Relaxed crystal structures

YScO3 (Ibca), relaxed in r2SCAN:
{"group": "Ibca", "cell": {"a": 10.187, "b": 10.213, "c": 10.293}, "sites": [["Y", "8d", 0.25, 0.0322, 0], ["Y", "8e", 0, 0.25, 0.0361], ["Sc", "8b", 0.25, 0.25, 0.25], ["Sc", "8c", 0.4626, 0, 0.25], ["O", "16f", 0.1098, 0.1505, 0.8744], ["O", "16f", 0.1163, 0.1082, 0.1616], ["O", "16f", 0.1577, 0.1224, 0.6182]]}

ScSbTe3 (Pnma), relaxed in r2SCAN:
{"group": "Pnma", "cell": {"a": 10.631, "b": 4.21, "c": 15.098}, "sites": [["Sc", "4c", 0.1483, 0.25, 0.0367], ["Sb", "4c", 0.0505, 0.25, 0.6406], ["Te", "4c", 0.1694, 0.25, 0.4713], ["Te", "4c", 0.2891, 0.25, 0.2065], ["Te", "4c", 0.4971, 0.25, 0.6192]]}

Sc2TeSe2 (Immm), relaxed in r2SCAN:
{"group": "Immm", "cell": {"a": 3.978, "b": 5.37, "c": 12.657}, "sites": [["Sc", "4i", 0, 0, 0.1678], ["Te", "2b", 0, 0.5, 0.5], ["Se", "4j", 0.5, 0, 0.3115]]}
